Relaxed point defects in Zn2SnSiP4 (I-4)

Each is one defect in a periodic cell, named by the atoms that it adds and removes. Nearby atoms may have rearranged, and its site needn't be the most stable one. Unless it was free, the lattice is the bulk crystal's, which may come from another functional.

One interstitial Se atom (P24SeSi6Sn6Zn12, charge -2), loosely relaxed in r2SCAN:
49
Lattice="2.756 -8.2679 -5.4499 2.756 8.2679 -5.4499 8.2679 -2.756 5.4499" pbc="T T T"
Zn 5.624 -2.663 -8.029
P 3.948 4.18 -6.952
P 4.038 -1.331 -6.895
P 6.963 1.455 -6.91
P 7.076 -4.05 -6.835
P 9.401 -1.289 -6.827
Zn 2.846 -2.826 -5.517
Zn 2.769 -8.254 -5.434
Sn 5.611 -5.491 -5.42
Sn 5.517 0.027 -5.428
Zn 8.363 -2.815 -5.333
P 6.751 4.076 -4.164
P 4.024 1.528 -4.127
P 9.78 -4.088 -4.007
P 4.171 -4.025 -4.008
P 6.913 -1.497 -3.998
P 12.391 -1.476 -4.014
P 9.623 1.541 -4.021
P 4.119 7.044 -3.972
P 6.937 -6.979 -3.926
Si 5.338 2.873 -2.907
Zn 2.719 0.008 -2.824
Si 5.47 -8.19 -2.715
Zn 2.71 -5.46 -2.749
Zn 8.387 -5.502 -2.703
Si 5.533 -2.749 -2.741
Si 11.02 -2.729 -2.722
Zn 8.156 0.108 -2.71
Zn 7.824 5.501 -2.704
P 6.629 1.655 -1.69
P 9.826 4.35 -1.674
P 4.215 -1.339 -1.565
P 9.855 -6.961 -1.488
P 6.794 -4.125 -1.48
P 9.707 -1.339 -1.503
P 1.404 1.333 -1.336
Zn 5.234 0.308 -0.324
Sn 2.674 -2.644 -0.111
Zn 10.938 0.065 -0.05
Sn 8.281 -8.219 -0.018
Zn 5.514 -5.454 -0.027
Sn 8.24 -2.727 0.047
Sn 8.526 2.575 0.015
Se 7.439 0.043 0.54
P 9.743 -4.318 1.322
P 9.953 1.229 1.761
P 7.258 -2.179 2.331
Si 8.301 -5.431 2.629
Si 8.399 -0.124 2.741

One interstitial Se atom (P24SeSi6Sn6Zn12), loosely relaxed in r2SCAN:
49
Lattice="2.756 -8.2679 -5.4499 2.756 8.2679 -5.4499 8.2679 -2.756 5.4499" pbc="T T T"
Zn 5.522 -2.709 -8.202
P 7.003 -4.118 -6.954
P 6.84 1.553 -6.98
P 4.024 -1.357 -6.945
P 4.038 4.141 -6.881
P 8.961 -0.93 -6.433
Zn 2.77 -8.187 -5.467
Sn 5.505 -5.476 -5.469
Sn 5.495 0.038 -5.479
Zn 2.764 2.755 -5.459
Zn 8.173 -2.859 -5.384
P 6.767 3.811 -4.151
P 12.39 -1.453 -4.067
P 6.87 -6.993 -4.027
P 4.114 -3.978 -4.034
P 9.677 -4.013 -4.039
P 6.844 -1.488 -3.979
P 4.067 1.449 -3.995
P 9.648 1.567 -3.958
P 4.103 7.063 -3.994
Zn 8.438 4.757 -2.948
Zn 8.274 -5.507 -2.788
Zn 2.657 -5.405 -2.797
Si 11.057 -2.728 -2.779
Zn 8.278 0.004 -2.766
Si 5.358 -8.101 -2.715
Si 5.465 -2.736 -2.707
Zn 2.724 -0.023 -2.726
Si 5.455 2.698 -2.742
P 9.785 -6.84 -1.498
P 6.782 -4.138 -1.504
P 9.812 -1.354 -1.523
P 1.269 1.393 -1.478
P 6.771 1.367 -1.491
P 4.233 -1.357 -1.431
P 9.898 4.058 -1.385
Zn 5.546 -5.566 -0.103
Sn 8.363 -2.793 -0.101
Sn 8.27 -8.152 0.017
Zn 11.043 -5.483 -0.047
Sn 2.752 -2.71 0.038
Zn 5.525 0.023 -0.035
Sn 8.276 2.722 -0.016
P 7.079 -1.199 1.271
P 9.676 -4.269 1.433
P 9.699 1.293 1.443
Si 8.326 -5.528 2.745
Si 8.317 0.028 2.687
Se 5.147 -1.32 2.896

One interstitial Se atom (P24SeSi6Sn6Zn12, charge +2), loosely relaxed in r2SCAN:
49
Lattice="2.756 -8.2679 -5.4499 2.756 8.2679 -5.4499 8.2679 -2.756 5.4499" pbc="T T T"
Si 8.106 -0.163 -8.16
Zn 5.54 -2.867 -8.135
P 4.07 4.139 -6.953
P 4.149 -1.364 -6.9
P 9.534 -1.442 -6.919
P 7.009 1.361 -6.916
P 7.049 -4.171 -6.829
Sn 5.433 -5.524 -5.512
Zn 2.884 2.754 -5.475
Zn 2.782 8.216 -5.464
Zn 8.292 -2.806 -5.38
Zn 2.914 -2.635 -5.396
Sn 5.589 0.002 -5.391
Zn 8.17 2.715 -5.357
P 6.603 -7.24 -4.106
P 10.063 -3.88 -4.114
P 12.507 -1.427 -4.077
P 4.178 -3.985 -3.977
P 4.183 1.494 -3.99
P 9.685 1.52 -4.037
P 6.868 4.032 -3.966
P 4.023 6.865 -4.01
P 6.969 -1.501 -3.944
Se 9.288 -5.839 -3.172
Zn 2.786 0.018 -2.77
Zn 2.808 -5.478 -2.739
Si 5.462 -2.628 -2.697
Si 11.239 -2.64 -2.652
Zn 8.337 0.022 -2.73
Si 5.538 2.752 -2.693
Zn 6.986 -5.568 -2.621
P 9.873 4.175 -1.587
P 9.852 -1.333 -1.471
P 1.281 1.284 -1.495
P 10.125 -6.975 -1.379
P 4.215 -1.262 -1.448
P 6.834 1.379 -1.449
P 6.517 -3.917 -1.235
Sn 8.52 2.702 -0.164
Sn 8.251 -8.25 -0.054
Sn 2.774 -2.746 -0.025
Sn 8.353 -2.721 -0.037
Zn 5.571 0.037 0.004
P 9.71 -4.229 1.388
P 6.921 -1.255 1.413
P 9.76 1.207 1.421
Si 8.405 -0.109 2.635
Si 8.359 -5.505 2.653
Zn 5.544 -2.757 2.664

One interstitial Se atom (P24SeSi6Sn6Zn12, charge -1, atomic moments summing to 0.4 μB), relaxed in r2SCAN:
49
Lattice="2.756 -8.2679 -5.4499 2.756 8.2679 -5.4499 8.2679 -2.756 5.4499" pbc="T T T"
P 6.689 -1.361 -9.353
Zn 5.418 -2.89 -8.14
Si 8.079 -0.159 -8.021
P 7.01 -4.139 -6.935
P 4.051 -1.382 -6.872
P 9.548 -1.417 -6.849
P 7.014 1.397 -6.818
P 4.088 4.197 -6.833
Sn 5.465 -5.554 -5.454
Zn 2.781 -8.234 -5.438
Zn 2.863 -2.754 -5.362
Zn 8.304 -2.826 -5.441
Sn 5.524 -0.006 -5.386
Zn 2.812 2.798 -5.441
Se 7.968 -6.455 -4.297
P 6.968 -1.52 -4.016
P 12.507 -1.419 -3.971
P 4.127 1.5 -3.981
P 9.747 1.535 -4.023
P 6.91 4.041 -4.01
P 4.189 -4.013 -3.937
P 9.782 -3.924 -3.949
Zn 8.428 -0.033 -2.855
Si 5.525 2.782 -2.757
Zn 2.799 -5.451 -2.654
Si 5.59 -2.749 -2.735
Si 11.148 -2.683 -2.696
Zn 2.756 0.022 -2.712
Zn 8.261 5.513 -2.725
Zn 8.614 -5.237 -2.348
P 6.972 1.413 -1.695
P 4.326 -1.346 -1.536
P 9.838 -1.337 -1.456
P 1.202 1.378 -1.537
P 9.799 4.174 -1.452
P 6.827 -4.092 -1.393
P 9.906 -6.893 -1.344
Zn 5.909 -0.131 -0.346
Sn 8.325 -8.254 0.002
Zn 5.567 -5.482 0.035
Sn 8.284 2.767 -0.026
Sn 8.352 -2.718 0.066
Sn 2.815 -2.601 0.083
P 3.422 0.433 0.972
P 6.847 -1.264 1.427
P 9.604 1.221 1.413
P 9.72 -4.268 1.468
Si 8.227 -0.003 2.684
Si 8.337 -5.49 2.765

One interstitial Se atom (P24SeSi6Sn6Zn12, charge +1, atomic moments summing to 0.5 μB), relaxed in r2SCAN:
49
Lattice="2.756 -8.2679 -5.4499 2.756 8.2679 -5.4499 8.2679 -2.756 5.4499" pbc="T T T"
Zn 5.557 -2.66 -8.17
P 6.992 -4.114 -6.937
P 4.01 -1.362 -6.926
P 6.916 1.473 -6.929
P 4.049 4.106 -6.875
P 9.268 -1.134 -6.708
Sn 5.469 -5.432 -5.45
Sn 5.481 0.02 -5.462
Zn 2.751 -8.183 -5.441
Zn 8.227 -2.827 -5.423
Zn 2.756 2.756 -5.443
P 6.674 3.764 -4.154
P 6.866 -6.909 -4.015
P 4.092 -3.952 -4.006
P 9.66 -4.005 -4.012
P 6.878 -1.488 -4.017
P 12.398 -1.458 -4.014
P 4.014 1.405 -3.991
P 9.624 1.514 -3.967
P 4.124 7.078 -4.005
Zn 2.723 -5.448 -2.757
Zn 8.264 -0.029 -2.751
Si 5.414 -8.119 -2.747
Zn 8.265 -5.463 -2.736
Si 5.489 -2.721 -2.724
Si 11.036 -2.727 -2.743
Zn 2.685 -0.043 -2.712
Si 5.377 2.674 -2.749
Si 11.052 2.687 -2.69
Zn 8.226 4.562 -2.744
P 9.765 -6.826 -1.464
P 6.747 -4.116 -1.455
P 9.778 -1.36 -1.475
P 4.233 -1.349 -1.454
P 6.774 1.398 -1.535
P 1.262 1.397 -1.447
P 9.881 4.02 -1.338
Zn 5.539 -5.561 -0.058
Zn 5.406 0.168 -0.137
Sn 8.286 -8.18 0.038
Zn 11.011 -5.452 -0.011
Sn 8.31 -2.784 -0.034
Sn 2.75 -2.706 0.018
Sn 8.254 2.697 0.042
P 7.223 -0.856 1.15
P 9.616 -4.274 1.477
P 9.756 1.338 1.481
Se 5.288 -1.425 2.33
Si 8.394 0.127 2.773
